Relaxed structures from a DFT study of Sc on Si's site in SiC (P63mc)

They can include metastable forms and reference structures, such as a clean host or a free molecule. Learned potentials proposed many of the starting structures, and made any amorphous part.

A periodic cell (C200ScSi199, net moment 1 μB), relaxed in r2SCAN:
400
Lattice="15.3893 0 0 -7.6947 13.3275 0 0 0 20.1545" pbc="T T T"
Si 6.155 0.002 0.019
Si 4.616 7.998 -0.002
Si 7.695 7.998 -0.002
Si -6.156 10.663 0
Si 3.078 10.663 0
Si 6.155 10.663 -0.001
C 3.063 0.006 1.872
C 9.248 0.006 1.872
C 12.315 0.002 1.885
C 15.385 0.002 1.885
C -1.539 2.667 1.887
C 1.535 2.668 1.886
C 4.598 2.682 1.865
C 7.713 2.682 1.865
C 10.776 2.668 1.886
C -3.077 5.331 1.887
C -0.001 5.331 1.887
C 3.072 5.335 1.883
C 6.155 5.334 1.887
C 9.239 5.335 1.883
C -4.616 7.993 1.885
C -1.539 7.994 1.886
C 1.538 7.993 1.885
C 4.616 7.997 1.888
C 7.695 7.997 1.888
C -3.079 10.647 1.871
C 0.001 10.647 1.871
C -6.156 10.662 1.89
C 3.078 10.662 1.89
C 6.155 10.663 1.889
C 6.155 0.004 1.951
Si -0.003 1.777 2.518
Si 3.071 1.777 2.511
Si 6.155 1.84 2.469
Si 9.24 1.777 2.511
Si 12.314 1.777 2.518
Si -1.539 4.442 2.519
Si 1.536 4.444 2.518
Si 10.775 4.444 2.518
Si 4.61 4.455 2.511
Si 7.701 4.455 2.511
Si -3.078 7.107 2.519
Si -0.001 7.107 2.519
Si 3.076 7.11 2.517
Si 6.155 7.112 2.518
Si 9.235 7.11 2.517
Si -4.62 9.767 2.522
Si -1.539 9.772 2.516
Si 1.541 9.767 2.522
Si 4.617 9.775 2.52
Si 7.694 9.775 2.52
Si -6.165 12.44 2.521
Si -3.128 12.412 2.515
Si 0.049 12.412 2.515
Si 3.087 12.44 2.521
Si 6.155 12.44 2.519
C 6.155 2.12 4.311
C -3.266 12.32 4.346
C 0.188 12.32 4.346
C -0.004 1.777 4.415
C 3.076 1.774 4.411
C 9.234 1.774 4.411
C 12.314 1.777 4.415
C -1.539 4.441 4.415
C 1.535 4.441 4.415
C 10.776 4.441 4.415
C 4.6 4.484 4.409
C 7.711 4.484 4.409
C -3.078 7.102 4.415
C 0 7.102 4.415
C 3.08 7.106 4.413
C 6.155 7.115 4.414
C 9.231 7.106 4.413
C -4.637 9.737 4.416
C 1.558 9.737 4.416
C -1.539 9.768 4.412
C 4.62 9.771 4.415
C 7.691 9.771 4.415
C -6.195 12.439 4.416
C 3.116 12.439 4.416
C 6.155 12.437 4.414
Sc 6.155 0.056 4.904
Si 12.326 -0.001 5.042
Si 15.375 -0.001 5.042
Si -1.539 2.666 5.04
Si 1.532 2.664 5.04
Si 10.779 2.664 5.04
Si -3.074 5.329 5.04
Si -0.004 5.329 5.04
Si 3.059 5.343 5.046
Si 6.155 5.344 5.041
Si 9.252 5.343 5.046
Si -1.539 7.993 5.038
Si 1.541 7.982 5.043
Si 4.616 7.998 5.04
Si 7.695 7.998 5.04
Si 10.769 7.982 5.043
Si -3.101 10.634 5.036
Si 0.023 10.634 5.036
Si 3.082 10.657 5.038
Si 6.155 10.662 5.039
Si 9.229 10.657 5.038
Si -4.65 13.307 5.038
Si 1.572 13.307 5.038
Si 4.571 2.716 5.056
Si 7.74 2.716 5.056
C 3.074 -0.001 6.93
C 9.237 -0.001 6.93
C 12.314 0.001 6.931
C 15.386 0.001 6.931
C -1.539 2.665 6.929
C 1.537 2.664 6.929
C 4.612 2.669 6.934
C 7.699 2.669 6.934
C 10.773 2.664 6.929
C -3.077 5.329 6.929
C -0.001 5.329 6.929
C 3.074 5.332 6.932
C 6.155 5.332 6.928
C 9.237 5.332 6.932
C -1.539 7.995 6.929
C 1.538 7.992 6.931
C 4.616 7.996 6.928
C 7.695 7.996 6.928
C 10.773 7.992 6.931
C -3.08 10.658 6.929
C 0.001 10.658 6.929
C 3.078 10.661 6.928
C 6.155 10.661 6.928
C 9.233 10.661 6.928
C 6.155 0.004 7.055
Si 1.538 0.886 7.561
Si 4.621 0.88 7.576
Si 7.689 0.88 7.576
Si 10.773 0.886 7.561
Si 13.85 0.888 7.563
Si -0.002 3.553 7.56
Si 3.072 3.555 7.566
Si 6.155 3.555 7.562
Si 9.239 3.555 7.566
Si 12.312 3.553 7.56
Si -1.539 6.219 7.56
Si 1.535 6.219 7.564
Si 4.615 6.22 7.56
Si 7.696 6.22 7.56
Si 10.776 6.219 7.564
Si -3.078 8.885 7.561
Si -0.001 8.885 7.561
Si 3.076 8.885 7.559
Si 6.155 8.885 7.558
Si 9.235 8.885 7.559
Si -4.615 11.549 7.559
Si 1.537 11.549 7.559
Si -1.539 11.559 7.567
Si 4.616 11.55 7.559
Si 7.695 11.55 7.559
C 1.536 0.888 9.457
C 4.603 0.896 9.474
C 7.708 0.896 9.474
C 10.775 0.888 9.457
C 13.85 0.889 9.457
C -0.001 3.554 9.456
C 3.075 3.556 9.459
C 6.155 3.552 9.457
C 9.236 3.556 9.459
C 12.312 3.554 9.456
C -1.539 6.219 9.456
C 1.538 6.219 9.458
C 4.616 6.219 9.455
C 7.695 6.219 9.455
C 10.773 6.219 9.458
C -3.079 8.882 9.457
C 0 8.882 9.457
C 3.077 8.885 9.455
C 6.155 8.884 9.454
C 9.234 8.885 9.455
C -1.539 11.536 9.47
C 4.616 11.55 9.455
C 7.694 11.55 9.455
C -4.616 11.551 9.457
C 1.538 11.551 9.457
Si -0.001 -0.001 10.078
Si 3.075 0.001 10.084
Si 6.155 -0.001 10.07
Si 9.236 0.001 10.084
Si 12.312 -0.001 10.078
Si -1.539 2.665 10.079
Si 1.537 2.664 10.079
Si 4.613 2.666 10.085
Si 7.698 2.666 10.085
Si 10.774 2.664 10.079
Si -3.077 5.33 10.079
Si -0.001 5.33 10.079
Si 3.077 5.332 10.08
Si 6.155 5.33 10.078
Si 9.234 5.332 10.08
Si -4.617 7.997 10.079
Si -1.539 7.996 10.078
Si 1.538 7.997 10.079
Si 4.616 7.997 10.077
Si 7.695 7.997 10.077
Si -6.155 10.663 10.078
Si -3.077 10.659 10.082
Si -0.001 10.659 10.082
Si 3.076 10.663 10.078
Si 6.155 10.662 10.077
C 0 -0.001 11.968
C 6.155 0 11.966
C 12.311 -0.001 11.968
C -1.539 2.665 11.967
C 1.538 2.665 11.968
C 4.616 2.668 11.973
C 7.694 2.668 11.973
C 10.772 2.665 11.968
C -3.078 5.331 11.967
C 0 5.331 11.967
C 3.078 5.332 11.968
C 6.155 5.332 11.968
C 9.233 5.332 11.968
C -4.618 7.997 11.968
C -1.539 7.996 11.968
C 1.539 7.997 11.968
C 4.617 7.997 11.966
C 7.694 7.997 11.966
C -6.156 10.662 11.968
C -3.08 10.661 11.972
C 0.002 10.661 11.972
C 3.078 10.662 11.968
C 6.155 10.662 11.967
C -4.619 13.326 11.973
C 1.541 13.326 11.973
Si -0.001 1.776 12.597
Si 3.078 1.776 12.599
Si 6.155 1.776 12.598
Si 9.233 1.776 12.599
Si 12.311 1.776 12.597
Si -1.539 4.442 12.597
Si 1.539 4.443 12.597
Si 4.617 4.443 12.599
Si 7.694 4.443 12.599
Si 10.772 4.443 12.597
Si -3.078 7.108 12.597
Si 0 7.108 12.597
Si 3.078 7.109 12.597
Si 6.155 7.109 12.596
Si 9.233 7.109 12.597
Si -4.618 9.774 12.599
Si -1.539 9.774 12.598
Si 1.539 9.774 12.599
Si 4.617 9.774 12.597
Si 7.694 9.774 12.597
Si -6.157 12.438 12.599
Si -3.077 12.439 12.597
Si -0.001 12.439 12.597
Si 3.078 12.438 12.599
Si 6.155 12.438 12.597
C -0.001 1.777 14.492
C 3.077 1.777 14.494
C 6.155 1.777 14.494
C 9.234 1.777 14.494
C 12.312 1.777 14.492
C -1.539 4.443 14.492
C 1.539 4.443 14.492
C 4.617 4.444 14.495
C 7.694 4.444 14.495
C 10.772 4.443 14.492
C -3.078 7.108 14.492
C 0 7.108 14.492
C 3.078 7.109 14.492
C 6.155 7.109 14.492
C 9.233 7.109 14.492
C -4.618 9.774 14.495
C -1.539 9.774 14.494
C 1.539 9.774 14.495
C 4.617 9.774 14.493
C 7.694 9.774 14.493
C -6.156 12.439 14.495
C -3.078 12.439 14.494
C 0 12.439 14.494
C 3.078 12.439 14.495
C 6.155 12.439 14.492
Si -0.001 0 15.115
Si 3.078 0 15.116
Si 6.155 0 15.115
Si 9.233 0 15.116
Si 12.312 0 15.115
Si -1.539 2.666 15.114
Si 1.538 2.666 15.113
Si 4.616 2.665 15.115
Si 7.694 2.665 15.115
Si 10.773 2.666 15.113
Si -3.078 5.331 15.114
Si 0 5.331 15.114
Si 3.078 5.332 15.114
Si 6.155 5.333 15.115
Si 9.233 5.332 15.114
Si -4.617 7.997 15.114
Si -1.539 7.996 15.114
Si 1.539 7.997 15.114
Si 4.617 7.997 15.115
Si 7.694 7.997 15.115
Si -6.157 10.662 15.116
Si -3.078 10.663 15.116
Si -0.001 10.663 15.116
Si 3.078 10.662 15.116
Si 6.155 10.662 15.115
C -0.001 0 17.003
C 3.078 0.001 17.006
C 6.155 0.001 17.006
C 9.233 0.001 17.006
C 12.312 0 17.003
C -1.539 2.666 17.003
C 1.537 2.666 17.001
C 4.616 2.666 17.005
C 7.695 2.666 17.005
C 10.774 2.666 17.001
C -3.078 5.331 17.003
C -0.001 5.331 17.003
C 3.077 5.333 17.003
C 6.155 5.333 17.004
C 9.234 5.333 17.003
C -4.617 7.997 17.003
C -1.539 7.996 17.002
C 1.539 7.997 17.003
C 4.617 7.997 17.004
C 7.694 7.997 17.005
C -6.157 10.662 17.005
C -3.077 10.663 17.007
C -0.001 10.663 17.007
C 3.078 10.662 17.005
C 6.155 10.662 17.005
Si 1.537 0.89 17.631
Si 4.618 0.887 17.636
Si 7.693 0.887 17.636
Si 10.774 0.89 17.631
Si 13.85 0.889 17.633
Si -0.001 3.555 17.632
Si 3.075 3.556 17.629
Si 6.155 3.556 17.631
Si 9.236 3.556 17.629
Si 12.312 3.555 17.632
Si -1.539 6.22 17.633
Si 1.538 6.22 17.632
Si 4.616 6.221 17.633
Si 7.695 6.221 17.633
Si 10.773 6.22 17.632
Si -3.078 8.884 17.631
Si -0.001 8.884 17.631
Si 3.077 8.886 17.634
Si 6.155 8.886 17.635
Si 9.233 8.886 17.634
Si -4.618 11.55 17.634
Si -1.539 11.554 17.638
Si 1.54 11.55 17.634
Si 4.617 11.551 17.635
Si 7.694 11.551 17.635
C 1.535 0.892 19.524
C 4.618 0.888 19.536
C 7.693 0.888 19.536
C 10.776 0.892 19.524
C 13.85 0.89 19.528
C -0.002 3.555 19.528
C 3.072 3.558 19.522
C 6.155 3.556 19.526
C 9.239 3.558 19.522
C 12.313 3.555 19.528
C -1.539 6.219 19.528
C 1.537 6.22 19.527
C 4.616 6.221 19.529
C 7.695 6.221 19.529
C 10.774 6.22 19.527
C -3.078 8.882 19.524
C -0.001 8.882 19.524
C 3.077 8.886 19.53
C 6.155 8.886 19.531
C 9.234 8.886 19.53
C -4.618 11.551 19.528
C -1.539 11.555 19.539
C 1.54 11.551 19.528
C 4.617 11.551 19.531
C 7.694 11.551 19.531
Si 3.07 0.002 20.146
Si 9.241 0.002 20.146
Si 1.535 2.667 20.15
Si 4.609 2.671 20.136
Si 7.702 2.671 20.136
Si 10.776 2.667 20.15
Si 3.075 5.334 20.148
Si 6.155 5.333 20.15
Si 9.236 5.334 20.148
Si -3.08 10.657 20.147
Si 0.001 10.657 20.147
Si -0.002 0.001 20.151
Si 12.313 0.001 20.151
Si -1.539 2.666 20.152
Si -3.077 5.332 20.152
Si -0.001 5.332 20.152
Si -4.616 7.996 20.151
Si -1.539 7.995 20.151
Si 1.538 7.996 20.151

A periodic cell (C200ScSi199, charge -1), relaxed in r2SCAN:
400
Lattice="15.3893 0 0 -7.6947 13.3275 0 0 0 20.1545" pbc="T T T"
Si -0.001 0.002 -0.001
Si 6.155 0 0.029
Si 12.312 0.002 -0.001
Si -1.539 2.667 -0.001
Si 1.537 2.667 -0.002
Si 10.774 2.667 -0.002
Si -3.078 5.331 -0.001
Si -0.001 5.331 -0.001
Si 3.075 5.331 -0.001
Si 6.155 5.33 0.002
Si 9.235 5.331 -0.001
Si -4.616 7.995 -0.001
Si -1.54 7.995 -0.002
Si 1.537 7.995 -0.001
Si 4.616 7.996 0.002
Si 7.695 7.996 0.002
Si -6.155 10.663 0.002
Si 3.076 10.663 0.002
Si 6.155 10.663 0.002
C 3.062 0.006 1.869
C 6.155 0 1.937
C 9.248 0.006 1.869
C 12.315 0.002 1.885
C 15.385 0.002 1.885
C -1.54 2.667 1.887
C 1.535 2.668 1.886
C 4.603 2.676 1.869
C 7.707 2.676 1.869
C 10.775 2.668 1.886
C -3.078 5.331 1.887
C -0.002 5.331 1.887
C 3.074 5.334 1.885
C 6.155 5.331 1.891
C 9.237 5.334 1.885
C -1.539 7.993 1.886
C 1.538 7.993 1.885
C 4.616 7.997 1.889
C 7.695 7.997 1.889
C 10.772 7.993 1.885
C -3.081 10.646 1.869
C 0.002 10.646 1.869
C -6.156 10.662 1.891
C 3.077 10.662 1.891
C 6.155 10.663 1.889
Si -0.001 1.778 2.519
Si 3.078 1.777 2.514
Si 6.155 1.827 2.515
Si 9.233 1.777 2.514
Si 12.311 1.778 2.519
Si -1.54 4.443 2.519
Si 1.537 4.443 2.519
Si 4.611 4.446 2.523
Si 7.7 4.446 2.523
Si 10.773 4.443 2.519
Si -3.078 7.108 2.519
Si -0.001 7.108 2.519
Si 3.075 7.107 2.52
Si 6.155 7.108 2.521
Si 9.235 7.107 2.52
Si -4.617 9.767 2.523
Si -1.54 9.774 2.514
Si 1.538 9.767 2.523
Si 4.616 9.774 2.521
Si 7.694 9.774 2.521
Si -6.162 12.442 2.523
Si -3.121 12.415 2.515
Si 0.042 12.415 2.515
Si 3.083 12.443 2.522
Si 6.155 12.442 2.52
C 6.155 2.014 4.335
C -3.283 12.321 4.335
C 0.204 12.321 4.335
C -0.004 1.78 4.415
C 3.078 1.777 4.41
C 9.233 1.777 4.41
C 12.314 1.78 4.415
C -1.539 4.443 4.415
C 1.535 4.445 4.415
C 10.775 4.445 4.415
C 4.593 4.481 4.417
C 7.718 4.481 4.417
C -3.078 7.105 4.415
C -0.001 7.105 4.415
C 3.078 7.109 4.414
C 6.155 7.113 4.415
C 9.233 7.109 4.415
C -4.638 9.734 4.417
C 1.559 9.734 4.417
C -1.539 9.774 4.41
C 4.62 9.771 4.415
C 7.69 9.772 4.415
C -6.201 12.441 4.417
C 3.122 12.441 4.417
C 6.155 12.439 4.414
Sc 6.155 0 4.955
Si 12.326 0.001 5.04
Si 15.374 0.001 5.04
Si -1.539 2.668 5.038
Si 1.54 2.665 5.036
Si 4.615 2.702 5.027
Si 7.696 2.702 5.027
Si 10.77 2.665 5.036
Si -3.077 5.331 5.038
Si -0.002 5.331 5.038
Si 3.069 5.344 5.04
Si 6.155 5.336 5.035
Si 9.241 5.344 5.04
Si -1.539 7.999 5.036
Si 1.545 7.984 5.04
Si 4.616 7.997 5.037
Si 7.695 7.997 5.037
Si 10.765 7.984 5.04
Si -3.109 10.643 5.027
Si 0.03 10.643 5.027
Si 3.081 10.66 5.035
Si 6.155 10.663 5.037
Si 9.229 10.66 5.035
Si -4.649 13.311 5.027
Si 1.57 13.311 5.027
C 3.075 0 6.928
C 9.236 0.001 6.928
C 12.314 0.003 6.931
C 15.385 0.002 6.931
C -1.54 2.667 6.929
C 1.538 2.666 6.928
C 4.615 2.668 6.928
C 7.696 2.668 6.928
C 10.772 2.666 6.928
C -3.078 5.331 6.929
C -0.001 5.331 6.929
C 3.074 5.334 6.931
C 6.155 5.332 6.928
C 9.237 5.333 6.931
C -1.54 7.997 6.928
C 1.538 7.993 6.931
C 4.616 7.997 6.928
C 7.695 7.997 6.928
C 10.772 7.993 6.931
C -6.157 10.662 6.928
C -3.08 10.66 6.928
C 0 10.66 6.928
C 3.078 10.662 6.927
C 6.155 10.663 6.928
C 6.155 0 7.101
Si 1.541 0.887 7.557
Si 4.622 0.886 7.577
Si 7.689 0.886 7.577
Si 10.77 0.887 7.557
Si 13.85 0.89 7.561
Si 0 3.554 7.557
Si 3.08 3.554 7.557
Si 6.155 3.551 7.556
Si 9.23 3.554 7.557
Si 12.31 3.554 7.557
Si -1.539 6.221 7.557
Si 1.538 6.219 7.561
Si 4.616 6.219 7.556
Si 7.694 6.219 7.556
Si 10.773 6.219 7.561
Si -3.079 8.888 7.557
Si 0 8.888 7.557
Si 3.076 8.886 7.556
Si 6.155 8.885 7.556
Si 9.234 8.886 7.556
Si -4.614 11.553 7.556
Si -1.539 11.557 7.577
Si 1.535 11.553 7.556
Si 4.615 11.552 7.556
Si 7.695 11.552 7.556
C 1.535 0.889 9.456
C 4.599 0.899 9.479
C 7.711 0.899 9.479
C 10.775 0.89 9.456
C 13.85 0.89 9.457
C -0.001 3.555 9.455
C 3.075 3.557 9.456
C 6.155 3.553 9.457
C 9.235 3.557 9.456
C 12.311 3.555 9.455
C -1.54 6.219 9.455
C 1.538 6.22 9.457
C 4.616 6.22 9.454
C 7.694 6.22 9.454
C 10.773 6.22 9.457
C -3.08 8.882 9.456
C 0 8.883 9.456
C 3.077 8.885 9.454
C 6.155 8.885 9.453
C 9.233 8.885 9.454
C -1.54 11.531 9.479
C -4.616 11.551 9.458
C 1.537 11.552 9.458
C 4.616 11.551 9.455
C 7.694 11.551 9.454
Si -0.001 0.001 10.076
Si 3.074 0.003 10.084
Si 6.155 0 10.065
Si 9.236 0.003 10.084
Si 12.311 0.001 10.076
Si -1.54 2.667 10.076
Si 1.539 2.666 10.076
Si 4.613 2.668 10.084
Si 7.698 2.668 10.084
Si 10.772 2.666 10.076
Si -3.078 5.331 10.076
Si -0.001 5.331 10.076
Si 3.077 5.331 10.076
Si 6.155 5.329 10.076
Si 9.233 5.331 10.076
Si -4.617 7.997 10.076
Si -1.54 7.997 10.076
Si 1.538 7.997 10.076
Si 4.616 7.997 10.075
Si 7.694 7.997 10.075
Si -6.154 10.663 10.076
Si -3.078 10.658 10.084
Si -0.001 10.658 10.084
Si 3.075 10.664 10.076
Si 6.155 10.662 10.075
C -0.001 -0.001 11.968
C 6.155 0 11.966
C 12.311 0 11.968
C -1.54 2.666 11.967
C 1.538 2.666 11.967
C 4.616 2.67 11.974
C 7.694 2.67 11.974
C 10.772 2.666 11.967
C -3.078 5.331 11.967
C -0.001 5.331 11.967
C 3.078 5.332 11.968
C 6.155 5.333 11.968
C 9.233 5.332 11.967
C -4.618 7.997 11.967
C -1.54 7.997 11.967
C 1.539 7.997 11.967
C 4.617 7.997 11.966
C 7.694 7.997 11.966
C -3.082 10.66 11.974
C 0.002 10.66 11.974
C 3.078 10.662 11.968
C 6.155 10.662 11.966
C 9.232 10.662 11.968
C -4.621 13.326 11.974
C 1.542 13.326 11.974
Si -0.001 1.777 12.596
Si 3.078 1.777 12.598
Si 6.155 1.776 12.597
Si 9.233 1.777 12.598
Si 12.311 1.777 12.596
Si -1.54 4.443 12.596
Si 1.539 4.443 12.596
Si 4.617 4.444 12.6
Si 7.694 4.444 12.6
Si 10.772 4.443 12.596
Si -3.079 7.109 12.596
Si 0 7.109 12.596
Si 3.078 7.109 12.596
Si 6.155 7.109 12.596
Si 9.233 7.109 12.596
Si -4.619 9.774 12.6
Si -1.54 9.774 12.599
Si 1.539 9.774 12.6
Si 4.616 9.774 12.596
Si 7.694 9.774 12.596
Si -6.157 12.438 12.6
Si -3.077 12.44 12.597
Si -0.001 12.44 12.598
Si 3.078 12.438 12.6
Si 6.155 12.439 12.596
C -0.001 1.777 14.492
C 3.077 1.778 14.494
C 6.155 1.777 14.495
C 9.233 1.778 14.494
C 12.311 1.777 14.492
C -1.54 4.443 14.492
C 1.538 4.443 14.492
C 4.617 4.444 14.495
C 7.694 4.444 14.495
C 10.772 4.444 14.492
C -3.079 7.109 14.492
C 0 7.108 14.492
C 3.078 7.109 14.492
C 6.155 7.109 14.493
C 9.232 7.109 14.492
C -4.619 9.774 14.495
C -1.54 9.773 14.494
C 1.539 9.774 14.495
C 4.617 9.774 14.493
C 7.694 9.774 14.493
C -6.157 12.438 14.495
C -3.078 12.439 14.495
C -0.001 12.439 14.495
C 3.078 12.439 14.495
C 6.155 12.438 14.492
Si -0.001 0 15.115
Si 3.078 0 15.117
Si 6.155 0 15.117
Si 9.233 0 15.117
Si 12.311 0 15.115
Si -1.54 2.666 15.114
Si 1.538 2.666 15.114
Si 4.617 2.666 15.117
Si 7.694 2.666 15.117
Si 10.772 2.666 15.114
Si -3.079 5.332 15.114
Si 0 5.332 15.114
Si 3.078 5.332 15.115
Si 6.155 5.333 15.117
Si 9.233 5.332 15.115
Si -4.618 7.997 15.115
Si -1.54 7.997 15.114
Si 1.539 7.997 15.115
Si 4.617 7.997 15.116
Si 7.694 7.997 15.116
Si -3.078 10.663 15.117
Si -0.001 10.663 15.117
Si 3.078 10.662 15.117
Si 6.155 10.662 15.116
Si 9.232 10.662 15.117
C 3.078 0.001 17.006
C 6.155 0 17.005
C 9.233 0.001 17.006
C 12.312 0 17.003
C 15.388 0 17.003
C -1.539 2.666 17.003
C 1.537 2.667 17.001
C 4.616 2.665 17.006
C 7.694 2.666 17.006
C 10.773 2.667 17.001
C -3.078 5.331 17.003
C -0.001 5.331 17.003
C 3.077 5.332 17.003
C 6.155 5.332 17.005
C 9.233 5.332 17.003
C -1.54 7.995 17.001
C 1.539 7.996 17.003
C 4.616 7.997 17.005
C 7.694 7.997 17.005
C 10.771 7.996 17.003
C -3.078 10.662 17.006
C -0.001 10.662 17.006
C 3.078 10.662 17.005
C 6.155 10.662 17.005
C 9.232 10.662 17.005
Si 1.537 0.89 17.633
Si 4.618 0.888 17.64
Si 7.692 0.888 17.64
Si 10.773 0.89 17.633
Si 13.85 0.889 17.634
Si -0.001 3.555 17.634
Si 3.076 3.555 17.633
Si 6.155 3.555 17.636
Si 9.235 3.555 17.633
Si 12.311 3.555 17.634
Si -1.54 6.22 17.634
Si 1.538 6.22 17.635
Si 4.616 6.22 17.636
Si 7.694 6.22 17.636
Si 10.772 6.22 17.634
Si -3.078 8.883 17.633
Si -0.001 8.883 17.633
Si 3.077 8.885 17.636
Si 6.155 8.885 17.637
Si 9.233 8.885 17.636
Si -4.618 11.55 17.636
Si -1.54 11.553 17.64
Si 1.539 11.55 17.636
Si 4.616 11.551 17.636
Si 7.694 11.551 17.636
C 1.534 0.892 19.523
C 4.618 0.888 19.535
C 7.692 0.888 19.535
C 10.776 0.892 19.523
C 13.85 0.89 19.528
C -0.002 3.555 19.528
C 3.073 3.557 19.523
C 6.155 3.556 19.527
C 9.237 3.557 19.523
C 12.312 3.555 19.528
C -1.539 6.219 19.528
C 1.537 6.219 19.528
C 4.616 6.22 19.531
C 7.694 6.22 19.531
C 10.773 6.219 19.528
C -3.078 8.88 19.523
C -0.001 8.88 19.523
C 3.077 8.885 19.531
C 6.155 8.885 19.532
C 9.233 8.885 19.531
C -4.618 11.55 19.527
C -1.54 11.553 19.535
C 1.539 11.55 19.527
C 4.616 11.551 19.531
C 7.694 11.551 19.531
Si 3.072 0.003 20.149
Si 9.238 0.003 20.149
Si 4.611 2.669 20.149
Si 7.699 2.669 20.149
Si -3.079 10.656 20.149
Si 0 10.656 20.149
